Relaxed structures from a DFT study of these cases, among others:
- a top Zr atom (originally bonded to 6 F) carrying 4 acac (the surface has 4 F fewer) on β-ZrF4(100)
- the reaction Zr(acac)4* → Zr vacancy + Zr(acac)4(g) at a top Zr atom (originally bonded to 6 F) on β-ZrF4(100)
- the etch reaction ZrF4(s) + 4 Hacac(g) → Zr(acac)4(g) + 4 HF(g) of bulk ZrF4 (C2/c)
- the reaction Zr(acac)3* + F* + Sn(acac)2(g) → Zr(acac)4* + SnF(acac)(g) at a top Zr atom (originally bonded to 6 F) on β-ZrF4(100)
- the reaction Zr* + 4 F* + 4 Sn(acac)2(g) → Zr vacancy + Zr(acac)4(g) + 4 SnF(acac)(g) at a top Zr atom (originally bonded to 6 F) on β-ZrF4(100)
- the reaction Zr* + 4 F* + 4 Hacac(g) → Zr vacancy + Zr(acac)4(g) + 4 HF(g) at a top Zr atom (originally bonded to 6 F) on β-ZrF4(100)
- a top Zr atom (originally bonded to 6 F) carrying 3 acac (the surface has 3 F fewer) on β-ZrF4(100)
- the reaction Zr(acac)3* + F* + Hacac(g) → Zr(acac)4* + HF(g) at a top Zr atom (originally bonded to 6 F) on β-ZrF4(100)

They can include metastable forms and reference structures, such as a clean host or a free molecule. Learned potentials proposed many of the starting structures, and made any amorphous part.

A slab (C20F124H28O8Zr32), relaxed in r2SCAN+rVV10 with the first 54 atoms held:
212
Lattice="12.5928 0 0 3.1541 12.1914 0 0 0 32.5" pbc="T T F"
F 8.293 0.229 6.013
F 3.203 1.425 6
F 3.574 6.325 6.014
F 11.076 7.521 6
F 10.513 4.226 6.604
F 6.764 6.041 6.618
F 5.794 10.322 6.604
F 14.638 12.137 6.617
F 1.495 4.386 6.896
F 9.369 10.482 6.896
F 5.878 0.895 7.079
F 13.751 6.991 7.079
F 4.005 3.724 7.285
F 11.879 9.819 7.285
Zr 4.113 1.719 7.613
Zr 2.83 5.574 7.57
Zr 11.987 7.815 7.613
Zr 10.704 11.67 7.57
F 10.845 2.102 8.087
F 6.126 8.197 8.088
F 8.74 5.354 8.188
F 4.021 11.45 8.188
F 11.486 5.972 8.32
F 6.767 12.068 8.32
F 4.787 5.819 8.4
F 12.66 11.915 8.4
Zr 11.532 0.152 8.48
Zr 10.416 4.125 8.471
Zr 6.812 6.248 8.48
Zr 5.697 10.221 8.471
F 7.436 0.999 9.049
F 2.662 2.151 9
F 2.717 7.094 9.049
F 10.536 8.247 9.001
F 0.376 1.393 9.327
F 5.309 2.244 9.284
F 8.855 3.015 9.265
F 12.305 3.808 9.312
F 6.688 4.335 9.289
F 8.249 7.488 9.327
F 13.182 8.34 9.285
F 4.135 9.111 9.265
F 7.586 9.904 9.312
F 14.561 10.431 9.289
F 2.225 4.56 9.396
F 10.1 10.656 9.396
F 10.72 0.757 10.428
Zr 7.088 2.545 10.386
Zr 1.327 2.974 10.4
F 10.132 5.055 10.414
F 6.001 6.853 10.428
Zr 2.369 8.641 10.386
Zr 9.201 9.069 10.4
F 5.413 11.15 10.414
F 1.83 1.192 11.441
F 3.151 3.334 11.404
F 9.701 7.298 11.447
F 3.933 7.723 11.422
F 6.188 0.963 11.459
F 8.633 1.633 11.495
F 8.033 4.053 11.453
F 14.105 7.056 11.461
F 7.547 8.576 11.548
F 10.952 9.457 11.546
F 3.315 10.137 11.474
F 8.681 10.761 11.523
F 12.268 2.456 11.558
F 5.641 3.441 11.585
F 13.401 4.62 11.569
F 13.513 9.593 11.595
F 7.51 6.209 12.336
Zr 4.656 11.477 12.343
F 12.197 0.088 12.363
Zr 10.594 1.466 12.364
F 10.286 3.494 12.406
Zr 9.381 5.398 12.351
Zr 5.884 7.548 12.354
F 5.556 9.571 12.418
F 11.386 5.717 12.733
F 5.144 5.646 12.755
F 6.672 11.766 12.773
F 12.966 11.787 12.797
F 2.727 5.243 13.019
Zr 4.262 3.805 13.13
F 12.518 7.905 13.117
Zr 13.393 6.002 13.167
Zr 12.187 9.923 13.243
F 10.559 11.264 13.196
Zr 8.684 12.07 13.15
F 4.56 1.774 13.255
F 2.484 2.912 13.792
F 4.414 7.785 13.837
F 1.483 0.624 13.923
F 6.875 1.28 13.964
F 9.28 1.803 13.998
F 8.566 4.337 14.004
F 9.38 6.766 13.981
F 8.362 10.074 13.957
F 11.792 1.904 14.057
F 6.174 3.65 14.131
F 13.044 4.21 14.139
F 7.05 7.95 14.064
F 10.604 8.902 14.12
F 3.917 10.402 14.068
F 2.103 7.219 14.212
F 14.121 9.686 14.169
F 4.909 0.041 15.127
Zr 0.959 2.295 15.094
Zr 7.795 2.729 15.135
F 4.038 4.526 15.09
F 12.519 6.437 15.103
Zr 8.825 8.432 15.159
Zr 3.177 8.782 15.165
F 12.078 10.781 15.188
F 2.877 1.568 15.814
F 5.258 8.843 15.767
F 9.622 3.284 16.07
F 7.979 6.752 16.142
F 9.79 10.104 16.104
F 8.121 0.897 16.209
F 5.976 2.188 16.236
F 0.494 0.89 16.311
F 1.883 3.781 16.304
F 3.59 6.998 16.326
F 12.11 3.189 16.425
F 10.388 7.657 16.361
F 14.065 8.343 16.374
F 7.407 4.178 16.567
F 7.547 9.219 16.584
F 3.523 10.005 16.765
Zr 4.429 1.057 16.95
Zr 3.334 5.057 17.029
Zr 12.356 7.268 17
F 6.246 11.495 16.997
F 5.361 5.387 17.185
F 11.254 5.477 17.188
Zr 11.167 11.197 17.177
F 14.016 5.974 17.315
F 12.074 9.312 17.256
F 9.219 12.075 17.427
F 4.021 3.104 17.489
Zr 5.666 9.609 17.635
F 13.104 11.685 17.699
Zr 10.74 3.545 17.87
Zr 7.308 5.838 17.908
F 6.043 7.612 18.026
F 9.534 1.929 18.07
H 3.792 11.894 18.303
F 9.08 4.656 18.369
O 11.853 1.761 18.652
F 4.098 0.946 18.84
F 8.458 7.106 18.782
O 10.302 9.948 18.795
F 3.38 5.288 18.929
F 12.33 7.265 18.919
O 8.049 0.173 19.053
C 1.049 0.285 19.126
H 2.135 0.287 19.129
C 0.507 1.66 19.054
O 4.189 9.425 19.115
F 6.847 10.021 19.104
H 6.504 2.333 19.165
O 12.093 4.312 19.279
C 1.235 2.749 19.502
Zr 10.209 0.575 19.629
F 6.652 5.077 19.556
C 6.978 0.386 19.819
H 2.243 2.571 19.849
C 13.218 3.983 19.777
O 14.039 10.752 19.836
C 9.687 10.201 19.864
C 6.662 1.806 20.111
H 4.736 6.842 20.108
H 3.86 12.025 20.059
O 9.965 2.757 20.237
C 3.842 8.774 20.164
H 13.819 5.943 20.3
C 9.394 11.53 20.272
H 9.817 8.161 20.458
H 8.212 8.876 20.548
H 7.492 2.316 20.596
H 5.824 8.129 20.611
H 12.192 8.843 20.578
C 14.085 9.736 20.597
H 5.762 1.901 20.713
C 13.807 4.948 20.747
C 4.803 7.758 20.702
C 9.273 9.062 20.73
C 2.607 8.902 20.807
H 10.57 5.19 20.871
F 11.557 0.768 21.037
H 8.821 5.153 20.971
H 8.585 11.701 20.968
H 2.213 4.661 21.06
C 12.813 9.375 21.306
O 9.093 0.451 21.43
C 9.721 3.291 21.37
C 9.737 4.783 21.444
H 13.141 4.987 21.616
H 2.459 8.176 21.596
H 12.282 10.275 21.616
H 4.582 7.508 21.737
H 9.405 9.314 21.783
H 12.981 8.714 22.154
C 9.056 1.183 22.478
C 9.363 2.541 22.501
H 9.765 5.135 22.473
H 9.212 3.075 23.427
H 10.793 12.178 23.509
C 8.586 0.488 23.717
H 12.465 11.904 23.976
H 8.469 1.167 24.558

A slab (C20F124H28O8Zr32), relaxed in r2SCAN+rVV10 with the first 54 atoms held:
212
Lattice="12.5928 0 0 3.1541 12.1914 0 0 0 32.5" pbc="T T F"
F 8.293 0.229 6.013
F 3.203 1.425 6
F 3.574 6.325 6.014
F 11.076 7.521 6
F 10.513 4.226 6.604
F 6.764 6.041 6.618
F 5.794 10.322 6.604
F 14.638 12.137 6.617
F 1.495 4.386 6.896
F 9.369 10.482 6.896
F 5.878 0.895 7.079
F 13.751 6.991 7.079
F 4.005 3.724 7.285
F 11.879 9.819 7.285
Zr 4.113 1.719 7.613
Zr 2.83 5.574 7.57
Zr 11.987 7.815 7.613
Zr 10.704 11.67 7.57
F 10.845 2.102 8.087
F 6.126 8.197 8.088
F 8.74 5.354 8.188
F 4.021 11.45 8.188
F 11.486 5.972 8.32
F 6.767 12.068 8.32
F 4.787 5.819 8.4
F 12.66 11.915 8.4
Zr 11.532 0.152 8.48
Zr 10.416 4.125 8.471
Zr 6.812 6.248 8.48
Zr 5.697 10.221 8.471
F 7.436 0.999 9.049
F 2.662 2.151 9
F 2.717 7.094 9.049
F 10.536 8.247 9.001
F 0.376 1.393 9.327
F 5.309 2.244 9.284
F 8.855 3.015 9.265
F 12.305 3.808 9.312
F 6.688 4.335 9.289
F 8.249 7.488 9.327
F 13.182 8.34 9.285
F 4.135 9.111 9.265
F 7.586 9.904 9.312
F 14.561 10.431 9.289
F 2.225 4.56 9.396
F 10.1 10.656 9.396
F 10.72 0.757 10.428
Zr 7.088 2.545 10.386
Zr 1.327 2.974 10.4
F 10.132 5.055 10.414
F 6.001 6.853 10.428
Zr 2.369 8.641 10.386
Zr 9.201 9.069 10.4
F 5.413 11.15 10.414
F 6.221 0.943 11.441
F 1.82 1.188 11.431
F 8.025 4.074 11.444
F 8.637 1.656 11.5
F 12.268 2.463 11.548
F 3.115 3.308 11.467
F 13.391 4.644 11.531
F 14.08 7.068 11.468
F 9.704 7.291 11.452
F 3.917 7.732 11.488
F 10.96 9.457 11.515
F 3.3 10.151 11.465
F 8.685 10.745 11.545
F 5.642 3.465 11.572
F 7.564 8.561 11.568
F 13.483 9.57 11.559
Zr 9.382 5.39 12.342
Zr 4.659 11.483 12.341
F 12.201 0.095 12.383
Zr 10.608 1.464 12.363
F 10.281 3.491 12.401
F 7.502 6.213 12.387
Zr 5.874 7.563 12.375
F 5.564 9.577 12.366
F 11.391 5.705 12.744
F 5.123 5.673 12.753
F 6.673 11.764 12.766
F 12.95 11.783 12.759
F 2.715 5.182 13.021
F 4.6 1.769 13.14
Zr 8.68 12.081 13.147
Zr 4.296 3.816 13.15
Zr 13.408 5.983 13.169
F 12.51 7.893 13.218
Zr 12.182 9.917 13.212
F 10.558 11.27 13.207
F 1.532 0.684 13.908
F 6.883 1.276 13.969
F 9.299 1.766 13.999
F 11.796 1.932 14.036
F 2.698 2.868 14.042
F 13.12 4.095 14.027
F 8.568 4.296 14.001
F 9.387 6.723 13.987
F 4.565 7.876 13.983
F 10.507 8.906 13.988
F 14.137 9.726 14.024
F 8.325 10.15 14.038
F 3.956 10.442 14.038
F 2.169 7.228 14.116
F 7.075 8.005 14.089
F 6.169 3.619 14.155
F 4.836 0.178 15.117
Zr 0.965 2.288 15.119
Zr 7.839 2.689 15.132
F 4.12 4.712 15.071
F 12.584 6.24 15.126
Zr 8.851 8.416 15.105
Zr 3.079 8.873 15.169
F 12.088 10.641 15.189
F 9.66 3.23 16.075
F 7.997 6.75 16.124
F 5.013 9.204 16.122
F 9.813 10.063 16.102
F 8.165 0.813 16.18
F 0.263 0.858 16.181
F 2.687 1.463 16.152
F 10.443 7.635 16.246
F 13.852 8.241 16.165
F 6.088 2.177 16.287
F 1.941 3.859 16.264
F 12.178 3.253 16.438
F 3.535 7.118 16.381
F 7.446 4.187 16.529
F 2.789 10.175 16.533
F 7.625 9.164 16.634
Zr 4.483 1.126 16.986
Zr 3.376 5.144 16.991
Zr 12.327 7.193 17.004
F 11.153 5.442 17.208
F 5.424 5.52 17.181
Zr 11.18 11.142 17.198
F 6.509 11.459 17.181
F 4.121 3.183 17.37
F 14.035 5.988 17.382
F 12.049 9.254 17.389
F 9.242 12.067 17.426
F 13.119 11.632 17.672
Zr 10.774 3.487 17.879
Zr 7.417 5.779 17.895
Zr 6.002 9.593 17.857
H 4.034 11.973 18.024
F 9.581 1.859 18.058
F 6.294 7.61 18.181
F 9.057 4.483 18.422
O 11.917 1.714 18.6
F 8.723 6.977 18.668
O 10.211 9.942 18.832
F 4.214 1.099 18.89
F 3.453 5.266 18.903
F 12.295 7.171 18.924
C 1.147 0.257 18.972
C 0.582 1.624 18.974
O 4.297 9.367 19.023
O 8.108 0.119 19.062
H 2.219 0.275 19.145
H 6.691 2.355 19.156
O 12.152 4.267 19.249
C 1.303 2.709 19.434
F 6.958 10.076 19.46
Zr 10.292 0.508 19.581
F 6.708 5.129 19.57
C 13.283 3.939 19.731
O 14.134 10.693 19.741
C 7.057 0.395 19.837
H 2.319 2.537 19.759
H 3.825 11.879 19.771
C 9.639 10.236 19.915
H 4.888 6.797 20.029
C 3.889 8.684 20.043
C 6.809 1.832 20.11
O 10.079 2.686 20.222
H 8.866 8.278 20.232
H 13.884 5.893 20.256
H 12.163 8.914 20.319
C 9.432 11.584 20.319
C 14.122 9.631 20.43
H 7.655 2.304 20.605
C 4.842 7.698 20.645
C 2.621 8.761 20.612
H 5.907 1.977 20.699
C 1.285 4.897 20.702
H 5.847 8.121 20.682
C 9.222 9.123 20.816
H 10.661 5.133 20.858
F 11.677 0.671 20.961
H 2.287 4.61 21.005
H 8.916 5.06 21.003
H 8.64 11.808 21.018
C 12.83 9.284 21.103
O 9.219 0.373 21.407
C 9.855 3.212 21.364
C 9.851 4.702 21.448
H 2.446 8.004 21.364
H 10.11 8.794 21.365
H 8.474 9.456 21.532
H 12.383 10.177 21.54
H 13.217 4.931 21.575
H 4.527 7.408 21.645
H 12.942 8.5 21.849
C 9.216 1.091 22.465
C 9.527 2.448 22.495
H 9.898 5.046 22.48
H 9.399 2.973 23.431
H 10.975 12.086 23.525
C 8.78 0.383 23.708
H 12.658 11.788 23.932
H 8.698 1.05 24.563

A slab (C20F124H28O8Zr32), relaxed in r2SCAN+rVV10 with the first 54 atoms held:
212
Lattice="12.5928 0 0 3.1541 12.1914 0 0 0 32.5" pbc="T T F"
F 8.293 0.229 6.013
F 3.203 1.425 6
F 3.574 6.325 6.014
F 11.076 7.521 6
F 10.513 4.226 6.604
F 6.764 6.041 6.618
F 5.794 10.322 6.604
F 14.638 12.137 6.617
F 1.495 4.386 6.896
F 9.369 10.482 6.896
F 5.878 0.895 7.079
F 13.751 6.991 7.079
F 4.005 3.724 7.285
F 11.879 9.819 7.285
Zr 4.113 1.719 7.613
Zr 2.83 5.574 7.57
Zr 11.987 7.815 7.613
Zr 10.704 11.67 7.57
F 10.845 2.102 8.087
F 6.126 8.197 8.088
F 8.74 5.354 8.188
F 4.021 11.45 8.188
F 11.486 5.972 8.32
F 6.767 12.068 8.32
F 4.787 5.819 8.4
F 12.66 11.915 8.4
Zr 11.532 0.152 8.48
Zr 10.416 4.125 8.471
Zr 6.812 6.248 8.48
Zr 5.697 10.221 8.471
F 7.436 0.999 9.049
F 2.662 2.151 9
F 2.717 7.094 9.049
F 10.536 8.247 9.001
F 0.376 1.393 9.327
F 5.309 2.244 9.284
F 8.855 3.015 9.265
F 12.305 3.808 9.312
F 6.688 4.335 9.289
F 8.249 7.488 9.327
F 13.182 8.34 9.285
F 4.135 9.111 9.265
F 7.586 9.904 9.312
F 14.561 10.431 9.289
F 2.225 4.56 9.396
F 10.1 10.656 9.396
F 10.72 0.757 10.428
Zr 7.088 2.545 10.386
Zr 1.327 2.974 10.4
F 10.132 5.055 10.414
F 6.001 6.853 10.428
Zr 2.369 8.641 10.386
Zr 9.201 9.069 10.4
F 5.413 11.15 10.414
F 6.184 0.952 11.446
F 1.829 1.192 11.441
F 3.14 3.317 11.431
F 9.72 7.299 11.44
F 8.631 1.641 11.491
F 8.023 4.069 11.452
F 14.108 7.068 11.467
F 3.929 7.738 11.481
F 10.95 9.467 11.527
F 13.469 9.601 11.521
F 3.3 10.147 11.465
F 8.704 10.751 11.55
F 12.276 2.458 11.557
F 5.641 3.443 11.589
F 13.396 4.626 11.559
F 7.568 8.564 11.567
Zr 9.385 5.402 12.329
F 12.204 0.093 12.373
Zr 10.615 1.468 12.366
F 10.283 3.491 12.374
F 7.506 6.219 12.375
Zr 5.87 7.562 12.382
F 5.574 9.581 12.377
Zr 4.662 11.478 12.352
F 11.383 5.69 12.738
F 5.125 5.668 12.758
F 6.69 11.769 12.796
F 12.958 11.786 12.781
F 2.723 5.219 13.002
Zr 4.271 3.816 13.141
F 12.496 7.88 13.104
Zr 13.395 5.983 13.183
Zr 12.196 9.9 13.171
Zr 8.699 12.086 13.159
F 4.585 1.775 13.263
F 10.576 11.267 13.257
F 1.518 0.645 13.927
F 6.913 1.334 13.899
F 2.567 2.903 13.894
F 9.318 1.816 13.974
F 8.607 4.35 14.002
F 9.39 6.772 13.963
F 4.534 7.864 13.975
F 14.123 9.664 13.991
F 8.366 10.104 13.996
F 3.927 10.416 14.022
F 11.826 1.909 14.064
F 6.181 3.68 14.136
F 13.091 4.17 14.131
F 7.057 7.998 14.095
F 10.601 8.911 14.097
F 2.122 7.204 14.184
Zr 0.992 2.278 15.141
Zr 7.83 2.754 15.095
F 4.065 4.622 15.081
F 12.488 6.353 15.096
Zr 8.845 8.416 15.12
F 5.036 0.081 15.176
Zr 3.064 8.857 15.193
F 12.183 10.662 15.185
F 2.927 1.501 15.927
F 8.215 0.854 16.069
F 9.635 3.202 16.086
F 7.974 6.77 16.13
F 4.976 9.212 16.119
F 9.818 10.087 16.138
F 13.807 8.289 16.239
F 0.515 0.857 16.316
F 6.121 2.192 16.259
F 1.947 3.765 16.333
F 10.371 7.614 16.323
F 3.511 7.093 16.39
F 12.14 3.164 16.469
F 7.45 4.237 16.503
F 2.742 10.229 16.475
F 7.611 9.198 16.618
Zr 4.557 1.106 17.005
Zr 3.367 5.109 17.022
Zr 12.292 7.18 17.027
Zr 11.304 11.213 17.01
F 11.186 5.404 17.211
F 5.394 5.502 17.181
F 6.507 11.492 17.165
F 14.004 5.953 17.314
F 4.148 3.152 17.435
F 11.88 9.261 17.447
F 9.427 12.119 17.513
F 13.117 11.784 17.649
Zr 10.714 3.435 17.908
Zr 7.398 5.801 17.921
Zr 5.967 9.622 17.867
F 6.251 7.628 18.126
F 9.372 1.899 18.156
H 3.646 11.776 18.25
F 9.052 4.54 18.429
O 11.733 1.672 18.637
F 8.65 7.029 18.731
H 9.391 9.375 18.772
F 4.232 1.025 18.889
F 3.396 5.246 18.925
F 12.329 7.192 18.947
H 2.016 0.195 19.021
C 12.976 1.546 19.025
O 4.273 9.381 18.986
C 0.928 0.169 19.058
O 11.301 11.298 19.167
O 12.056 4.231 19.29
F 6.954 10.081 19.449
C 1.143 2.61 19.491
F 6.638 5.144 19.562
Zr 9.909 0.545 19.754
H 2.146 2.396 19.835
C 13.176 3.861 19.778
C 9.808 9.552 19.769
O 14.009 10.713 19.785
H 10.664 8.884 19.858
C 10.229 10.968 19.897
O 7.746 1.536 19.985
H 4.864 6.832 19.981
C 3.86 8.72 20.034
H 3.778 11.901 20.001
H 13.844 5.801 20.294
O 10.002 2.688 20.368
H 5.684 2.968 20.437
C 6.707 1.1 20.527
H 9.033 9.291 20.483
C 14.098 9.709 20.53
C 4.816 7.72 20.614
C 2.628 8.839 20.646
C 9.561 11.897 20.633
C 13.808 4.806 20.739
H 5.821 8.143 20.662
F 11.45 0.651 20.966
H 2.21 4.488 21.035
H 10.498 5.112 20.984
C 5.756 2.106 21.101
H 8.748 5.041 21.088
H 12.552 8.381 21.114
H 8.664 11.588 21.15
H 4.772 1.685 21.292
H 2.496 8.116 21.442
C 12.954 9.344 21.441
H 12.174 10.097 21.432
C 9.682 3.199 21.488
C 9.673 4.692 21.561
H 13.158 4.862 21.618
H 4.506 7.409 21.609
O 9.151 0.256 21.712
H 6.188 2.463 22.042
H 13.316 9.218 22.463
C 9.299 2.453 22.616
H 9.696 5.052 22.588
C 9.074 1.077 22.686
H 9.12 3.016 23.522
H 10.881 12.105 23.845
C 8.663 0.457 23.988
H 12.572 11.914 24.279
H 8.547 1.189 24.784

A slab (C20F124H28O8Zr32), relaxed in r2SCAN+rVV10 with the first 54 atoms held:
212
Lattice="12.5928 0 0 3.1541 12.1914 0 0 0 32.5" pbc="T T F"
F 8.293 0.229 6.013
F 3.203 1.425 6
F 3.574 6.325 6.014
F 11.076 7.521 6
F 10.513 4.226 6.604
F 6.764 6.041 6.618
F 5.794 10.322 6.604
F 14.638 12.137 6.617
F 1.495 4.386 6.896
F 9.369 10.482 6.896
F 5.878 0.895 7.079
F 13.751 6.991 7.079
F 4.005 3.724 7.285
F 11.879 9.819 7.285
Zr 4.113 1.719 7.613
Zr 2.83 5.574 7.57
Zr 11.987 7.815 7.613
Zr 10.704 11.67 7.57
F 10.845 2.102 8.087
F 6.126 8.197 8.088
F 8.74 5.354 8.188
F 4.021 11.45 8.188
F 11.486 5.972 8.32
F 6.767 12.068 8.32
F 4.787 5.819 8.4
F 12.66 11.915 8.4
Zr 11.532 0.152 8.48
Zr 10.416 4.125 8.471
Zr 6.812 6.248 8.48
Zr 5.697 10.221 8.471
F 7.436 0.999 9.049
F 2.662 2.151 9
F 2.717 7.094 9.049
F 10.536 8.247 9.001
F 0.376 1.393 9.327
F 5.309 2.244 9.284
F 8.855 3.015 9.265
F 12.305 3.808 9.312
F 6.688 4.335 9.289
F 8.249 7.488 9.327
F 13.182 8.34 9.285
F 4.135 9.111 9.265
F 7.586 9.904 9.312
F 14.561 10.431 9.289
F 2.225 4.56 9.396
F 10.1 10.656 9.396
F 10.72 0.757 10.428
Zr 7.088 2.545 10.386
Zr 1.327 2.974 10.4
F 10.132 5.055 10.414
F 6.001 6.853 10.428
Zr 2.369 8.641 10.386
Zr 9.201 9.069 10.4
F 5.413 11.15 10.414
F 6.233 0.934 11.433
F 9.739 7.284 11.431
F 1.816 1.18 11.476
F 8.648 1.64 11.466
F 3.075 3.287 11.511
F 8.029 4.052 11.471
F 13.383 4.683 11.478
F 14.089 7.076 11.463
F 3.915 7.73 11.476
F 10.937 9.461 11.524
F 13.451 9.579 11.51
F 3.292 10.155 11.468
F 8.655 10.755 11.54
F 12.285 2.466 11.576
F 5.626 3.463 11.569
F 7.591 8.55 11.576
Zr 9.394 5.396 12.34
F 5.574 9.574 12.321
F 12.203 0.097 12.387
Zr 10.607 1.463 12.367
F 10.288 3.484 12.392
F 7.516 6.204 12.365
Zr 5.88 7.558 12.376
Zr 4.654 11.482 12.355
F 12.954 11.775 12.75
F 11.404 5.645 12.805
F 5.136 5.663 12.751
F 6.633 11.759 12.866
F 2.737 5.189 12.992
F 4.587 1.76 13.087
Zr 8.675 12.076 13.142
Zr 4.285 3.814 13.167
Zr 13.426 5.986 13.152
F 12.475 7.863 13.152
Zr 12.191 9.897 13.163
F 10.565 11.272 13.215
F 6.864 1.289 13.942
F 9.25 1.781 13.922
F 13.299 3.992 13.873
F 9.408 6.771 13.938
F 8.604 4.325 14.031
F 4.57 7.879 13.951
F 14.124 9.689 13.953
F 8.366 10.141 14.041
F 3.983 10.433 14.008
F 1.424 0.709 14.053
F 11.775 1.855 14.121
F 6.151 3.647 14.14
F 2.165 7.246 14.09
F 7.086 7.984 14.078
F 10.58 8.947 14.102
F 2.804 2.821 14.239
F 4.887 0.203 15.115
Zr 7.793 2.717 15.095
F 4.098 4.765 15.064
F 12.67 6.226 15.124
Zr 8.837 8.4 15.145
Zr 0.937 2.373 15.183
Zr 3.097 8.875 15.176
F 12.153 10.692 15.162
F 11.964 3.786 15.812
F 8.273 0.858 16.115
F 9.613 2.96 16.069
F 8.087 6.685 16.108
F 4.952 9.15 16.14
F 10.474 7.551 16.247
F 13.855 8.318 16.178
F 9.783 10.059 16.206
F 2.56 1.321 16.314
F 6.111 2.152 16.273
F 2.704 10.332 16.321
F 1.853 3.856 16.367
F 3.525 7.099 16.35
F 7.477 4.199 16.496
F 7.541 9.08 16.561
F 12.498 1.773 16.838
Zr 4.49 1.093 17.022
Zr 3.41 5.145 17.018
Zr 12.381 7.23 17.027
Zr 11.287 11.205 16.99
F 5.433 5.483 17.232
F 4.086 3.153 17.255
F 7.101 11.349 17.274
F 14.095 6.045 17.402
F 11.906 9.266 17.376
Zr 10.976 3.427 17.546
F 11.4 5.472 17.478
F 9.54 12.181 17.544
F 13.154 11.688 17.66
Zr 7.492 5.785 17.928
Zr 5.877 9.69 17.928
F 4.774 11.255 18.027
F 9.289 4.379 18.226
F 6.41 7.554 18.196
F 10.056 1.824 18.401
F 8.857 6.883 18.728
H 9.207 9.557 18.717
F 4.365 1.163 18.93
F 3.443 5.133 18.929
F 12.431 7.345 18.939
O 4.174 8.948 18.984
O 12.217 3.421 19.103
O 11.377 11.155 19.166
O 12.152 0.597 19.533
F 6.864 4.926 19.526
F 6.776 9.915 19.632
H 13.784 5.377 19.737
H 10.435 8.818 19.717
C 9.674 9.6 19.708
Zr 10.118 0.144 19.755
C 13.199 3.333 19.938
O 14.103 10.347 19.856
C 10.293 10.932 19.906
C 3.857 8.307 20.038
C 0.64 0.837 20.143
H 5.011 6.514 20.068
O 8.261 1.331 20.15
C 1.176 2.134 20.319
H 8.89 9.397 20.429
C 13.647 4.631 20.519
C 14.108 9.261 20.529
H 4.045 10.953 20.528
H 5.415 2.263 20.575
C 2.592 8.37 20.641
H 5.553 11.899 20.59
C 7.147 1.046 20.662
C 4.878 7.411 20.675
H 5.84 7.924 20.71
C 9.792 11.908 20.718
C 4.488 11.896 20.829
H 2.071 2.197 20.925
O 10.6 1.868 21.048
H 1.971 4.53 21.095
H 12.028 9.436 21.066
C 6.312 2.166 21.191
H 6.864 3.101 21.167
H 12.842 5.002 21.161
H 8.86 11.719 21.234
H 12.729 7.821 21.293
H 2.429 7.6 21.386
C 12.911 8.891 21.37
H 10.188 4.331 21.653
H 4.577 7.11 21.676
O 12.781 11.714 21.708
H 4.389 12.025 21.912
H 5.983 1.929 22.206
C 10.147 2.271 22.154
H 13.116 9.135 22.415
C 10.437 3.697 22.507
H 11.509 3.803 22.691
C 9.254 0.097 22.795
C 9.438 1.447 23.046
H 10.984 10.811 23.339
H 9.892 4.026 23.389
C 11.774 11.394 23.814
H 9.094 1.859 23.983
H 12.518 10.687 24.187
H 11.37 11.956 24.653
